Relaxed structures: R-3m Sb2Te3(0001) on P63/mmc MoSe2(0001)

7 cells of Sb2Te3(0001) on 12 of MoSe2(0001), with [41-50] along [1-100]; the film is strained by +1.2% and +1.2% in the plane and −1.5% along its normal. The learned potential PET-MAD placed the film on the substrate, for up to three pairs of terminations. DFT then relaxed up to 6 Å on each side of the interface, with the rest of the substrate held and the rest of the film rigid, and the same atoms of each slab alone.

The interface (48 Mo, 42 Sb, 96 Se and 63 Te atoms), relaxed in r2SCAN+rVV10:
249
Lattice="0 11.466 0 -9.9299 -5.733 0 0 0 69.12" pbc="T T F"
Se -9.925 -1.911 7.436
Se -6.615 -1.911 7.436
Se -8.27 0.955 7.436
Se -4.96 0.955 7.436
Se -1.65 0.955 7.436
Se -9.925 3.822 7.436
Se -6.615 3.822 7.436
Se -3.305 3.822 7.436
Se -8.27 6.688 7.436
Se -4.96 6.688 7.436
Se -1.65 6.688 7.436
Se -3.305 9.555 7.436
Mo -9.927 -3.823 9.091
Mo -8.272 -0.956 9.091
Mo -4.962 -0.956 9.091
Mo -9.927 1.91 9.091
Mo -6.617 1.91 9.091
Mo -3.307 1.91 9.091
Mo -8.272 4.777 9.091
Mo -4.962 4.777 9.091
Mo -1.652 4.777 9.091
Mo -6.617 7.643 9.091
Mo -3.307 7.643 9.091
Mo -1.652 10.51 9.091
Se -9.928 -1.912 10.74
Se -6.617 -1.912 10.74
Se -8.273 0.954 10.74
Se -4.963 0.954 10.74
Se -1.653 0.954 10.74
Se -9.928 3.821 10.74
Se -6.617 3.821 10.74
Se -3.308 3.821 10.74
Se -8.273 6.687 10.74
Se -4.963 6.687 10.74
Se -1.653 6.687 10.74
Se -3.308 9.554 10.74
Se -6.62 -3.822 14.024
Se -8.275 -0.955 14.024
Se -4.965 -0.956 14.024
Se -1.655 -0.956 14.024
Se -6.62 1.911 14.024
Se -3.31 1.911 14.024
Se 0 1.911 14.024
Se -8.275 4.778 14.024
Se -4.965 4.777 14.024
Se -1.655 4.777 14.024
Se -3.31 7.644 14.024
Se 0 7.644 14.024
Mo -8.275 -4.777 15.684
Mo -6.62 -1.911 15.684
Mo -3.31 -1.911 15.684
Mo -8.275 0.956 15.684
Mo -4.965 0.956 15.684
Mo -1.655 0.956 15.684
Mo -6.62 3.822 15.684
Mo -3.31 3.822 15.684
Mo 0 3.822 15.684
Mo -4.965 6.688 15.684
Mo -1.655 6.688 15.684
Mo 0 9.555 15.684
Se -6.62 -3.822 17.343
Se -8.275 -0.955 17.343
Se -4.965 -0.956 17.343
Se -1.655 -0.956 17.343
Se -6.62 1.911 17.343
Se -3.31 1.911 17.343
Se 0 1.911 17.343
Se -8.275 4.778 17.343
Se -4.965 4.777 17.343
Se -1.655 4.777 17.343
Se -3.31 7.644 17.343
Se 0 7.644 17.343
Se -8.275 -4.777 20.587
Se -6.62 -1.911 20.587
Se -3.31 -1.911 20.587
Se -8.275 0.956 20.587
Se -4.965 0.956 20.587
Se -1.655 0.956 20.587
Se -6.62 3.822 20.587
Se -3.31 3.822 20.587
Se 0 3.822 20.587
Se -4.965 6.688 20.587
Se -1.655 6.688 20.587
Se 0 9.555 20.587
Mo -6.62 -3.822 22.247
Mo -8.275 -0.955 22.247
Mo -4.965 -0.956 22.247
Mo -1.655 -0.956 22.247
Mo -6.62 1.911 22.247
Mo -3.31 1.911 22.247
Mo 0 1.911 22.247
Mo -8.275 4.778 22.247
Mo -4.965 4.777 22.247
Mo -1.655 4.777 22.247
Mo -3.31 7.644 22.247
Mo 0 7.644 22.247
Se -8.275 -4.777 23.906
Se -6.62 -1.911 23.906
Se -3.31 -1.911 23.906
Se -8.275 0.956 23.906
Se -4.965 0.956 23.906
Se -1.655 0.956 23.906
Se -6.62 3.822 23.906
Se -3.31 3.822 23.906
Se 0 3.822 23.906
Se -4.965 6.688 23.906
Se -1.655 6.688 23.906
Se 0 9.555 23.906
Se -4.974 -0.966 27.14
Se -3.306 1.912 27.135
Se -1.65 10.494 27.141
Se -9.917 -3.824 27.156
Se -8.278 -0.958 27.168
Se -6.632 1.912 27.155
Se -8.274 4.771 27.166
Se -4.966 4.774 27.163
Se -1.647 4.774 27.167
Se -6.62 7.634 27.167
Se -3.31 7.624 27.161
Se -0.002 7.632 27.17
Mo -9.928 -1.92 28.827
Mo -6.621 -1.915 28.816
Mo -1.654 0.945 28.789
Mo -8.274 0.951 28.828
Mo -4.963 0.952 28.788
Mo -6.618 3.817 28.822
Mo -3.307 3.814 28.811
Mo -8.274 6.68 28.825
Mo -4.966 6.682 28.826
Mo -1.656 6.681 28.831
Mo -3.314 9.548 28.796
Mo -0.002 9.546 28.818
Se -1.67 -0.959 30.448
Se -4.959 -0.947 30.447
Se -3.304 1.891 30.44
Se -6.621 -3.822 30.484
Se -8.27 -0.961 30.486
Se -6.602 1.903 30.468
Se -0.012 1.89 30.469
Se -8.279 4.767 30.483
Se -4.956 4.765 30.48
Se -1.656 4.761 30.485
Se -0.003 7.641 30.49
Se -3.316 7.651 30.476
Te -9.337 -2.545 33.99
Te -5.084 -1.761 34.006
Te -7.932 1.534 33.993
Te -3.682 2.376 34.013
Te -6.506 5.638 33.985
Te -2.242 6.456 33.994
Te -0.801 10.555 34.005
Sb -8.855 -5.011 35.663
Sb -7.45 -0.924 35.667
Sb -3.184 -0.099 35.678
Sb -6.028 3.181 35.668
Sb -1.77 4.007 35.67
Sb -4.607 7.272 35.666
Sb -0.34 8.09 35.671
Te -6.97 -3.37 37.63
Te -9.808 -0.098 37.624
Te -5.551 0.724 37.623
Te -1.301 1.539 37.624
Te -8.397 4.003 37.63
Te -4.137 4.809 37.629
Te -2.721 8.915 37.625
Sb -9.337 -2.556 39.584
Sb -5.082 -1.737 39.584
Sb -7.919 1.539 39.584
Sb -3.663 2.358 39.584
Sb -6.5 5.634 39.584
Sb -2.244 6.453 39.584
Sb -0.826 10.548 39.584
Te -8.864 -5.012 41.26
Te -7.445 -0.917 41.26
Te -3.189 -0.098 41.26
Te -6.027 3.178 41.26
Te -1.771 3.997 41.26
Te -4.608 7.273 41.26
Te -0.352 8.092 41.26
Te -6.975 -3.377 44.229
Te -9.812 -0.101 44.229
Te -5.556 0.718 44.229
Te -1.301 1.537 44.229
Te -8.393 3.994 44.229
Te -4.138 4.813 44.229
Te -2.719 8.908 44.229
Sb -9.339 -2.557 45.906
Sb -5.083 -1.738 45.906
Sb -7.921 1.538 45.906
Sb -3.665 2.357 45.906
Sb -6.502 5.633 45.906
Sb -2.246 6.452 45.906
Sb -0.828 10.547 45.906
Te -8.865 -5.014 47.855
Te -7.447 -0.919 47.855
Te -3.191 -0.1 47.855
Te -6.028 3.176 47.855
Te -1.773 3.995 47.855
Te -4.61 7.271 47.855
Te -0.354 8.09 47.855
Sb -6.973 -3.375 49.806
Sb -9.81 -0.099 49.806
Sb -5.554 0.72 49.806
Sb -1.299 1.539 49.806
Sb -8.392 3.996 49.806
Sb -4.136 4.815 49.806
Sb -2.717 8.91 49.806
Te -9.336 -2.555 51.483
Te -5.081 -1.736 51.483
Te -7.918 1.54 51.483
Te -3.662 2.359 51.483
Te -6.499 5.635 51.483
Te -2.244 6.454 51.483
Te -0.825 10.549 51.483
Te -8.866 -5.015 54.452
Te -7.448 -0.92 54.452
Te -3.192 -0.101 54.452
Te -6.029 3.175 54.452
Te -1.774 3.994 54.452
Te -4.611 7.27 54.452
Te -0.355 8.089 54.452
Sb -6.975 -3.376 56.128
Sb -9.812 -0.1 56.128
Sb -5.556 0.719 56.128
Sb -1.301 1.538 56.128
Sb -8.393 3.995 56.128
Sb -4.138 4.814 56.128
Sb -2.719 8.909 56.128
Te -9.338 -2.556 58.072
Te -5.082 -1.737 58.072
Te -7.919 1.539 58.072
Te -3.664 2.358 58.072
Te -6.501 5.634 58.072
Te -2.245 6.454 58.072
Te -0.827 10.549 58.072
Sb -8.865 -5.012 60.026
Sb -7.447 -0.917 60.026
Sb -3.191 -0.098 60.026
Sb -6.028 3.178 60.026
Sb -1.773 3.997 60.026
Sb -4.61 7.273 60.026
Sb -0.354 8.092 60.026
Te -6.972 -3.375 61.7
Te -9.809 -0.099 61.7
Te -5.553 0.72 61.7
Te -1.297 1.538 61.7
Te -8.39 3.995 61.7
Te -4.135 4.814 61.7
Te -2.716 8.909 61.7

The strained slab of R-3m Sb2Te3(0001) alone (42 Sb and 63 Te atoms), relaxed in r2SCAN+rVV10:
105
Lattice="0 11.466 0 -9.9299 -5.733 0 0 0 40.96" pbc="T T F"
Te -9.337 -2.559 6.639
Te -5.081 -1.737 6.635
Te -7.916 1.537 6.638
Te -3.665 2.356 6.638
Te -6.5 5.634 6.64
Te -2.246 6.451 6.638
Te -0.826 10.547 6.64
Sb -8.866 -5.012 8.309
Sb -7.446 -0.918 8.307
Sb -3.191 -0.098 8.308
Sb -6.028 3.178 8.309
Sb -1.774 3.997 8.307
Sb -4.609 7.274 8.308
Sb -0.352 8.091 8.306
Te -6.977 -3.375 10.262
Te -9.812 -0.098 10.261
Te -5.557 0.721 10.262
Te -1.301 1.54 10.262
Te -8.393 3.996 10.262
Te -4.138 4.817 10.262
Te -2.719 8.91 10.261
Sb -9.341 -2.558 12.209
Sb -5.086 -1.738 12.209
Sb -7.923 1.538 12.209
Sb -3.667 2.357 12.209
Sb -6.504 5.633 12.209
Sb -2.249 6.452 12.209
Sb -0.83 10.547 12.209
Te -8.868 -5.014 13.885
Te -7.449 -0.919 13.885
Te -3.194 -0.1 13.885
Te -6.031 3.176 13.885
Te -1.775 3.995 13.885
Te -4.612 7.271 13.885
Te -0.356 8.09 13.885
Te -6.979 -3.378 16.855
Te -9.816 -0.102 16.855
Te -5.56 0.717 16.855
Te -1.305 1.536 16.855
Te -8.398 3.993 16.855
Te -4.142 4.812 16.855
Te -2.723 8.907 16.855
Sb -9.343 -2.558 18.531
Sb -5.088 -1.739 18.531
Sb -7.925 1.537 18.531
Sb -3.669 2.356 18.531
Sb -6.506 5.632 18.531
Sb -2.251 6.451 18.531
Sb -0.832 10.546 18.531
Te -8.87 -5.015 20.48
Te -7.451 -0.92 20.48
Te -3.195 -0.101 20.48
Te -6.032 3.175 20.48
Te -1.777 3.994 20.48
Te -4.614 7.27 20.48
Te -0.358 8.089 20.48
Sb -6.977 -3.376 22.431
Sb -9.814 -0.1 22.431
Sb -5.559 0.719 22.431
Sb -1.303 1.538 22.431
Sb -8.396 3.995 22.431
Sb -4.14 4.814 22.431
Sb -2.721 8.909 22.431
Te -9.341 -2.557 24.108
Te -5.085 -1.738 24.108
Te -7.922 1.538 24.108
Te -3.666 2.357 24.108
Te -6.503 5.633 24.108
Te -2.248 6.452 24.108
Te -0.829 10.547 24.108
Te -8.87 -5.016 27.077
Te -7.452 -0.921 27.077
Te -3.196 -0.102 27.077
Te -6.033 3.174 27.077
Te -1.778 3.993 27.077
Te -4.615 7.269 27.077
Te -0.359 8.088 27.077
Sb -6.979 -3.377 28.753
Sb -9.816 -0.101 28.753
Sb -5.561 0.718 28.753
Sb -1.305 1.537 28.753
Sb -8.398 3.994 28.753
Sb -4.142 4.813 28.753
Sb -2.723 8.908 28.753
Te -9.342 -2.557 30.698
Te -5.086 -1.738 30.698
Te -7.923 1.538 30.698
Te -3.668 2.357 30.698
Te -6.505 5.633 30.698
Te -2.249 6.452 30.698
Te -0.831 10.547 30.698
Sb -8.869 -5.014 32.652
Sb -7.451 -0.919 32.652
Sb -3.195 -0.1 32.652
Sb -6.032 3.176 32.652
Sb -1.777 3.995 32.652
Sb -4.614 7.271 32.652
Sb -0.358 8.09 32.652
Te -6.976 -3.377 34.325
Te -9.813 -0.101 34.325
Te -5.557 0.718 34.325
Te -1.302 1.537 34.325
Te -8.394 3.994 34.325
Te -4.139 4.813 34.325
Te -2.72 8.908 34.325
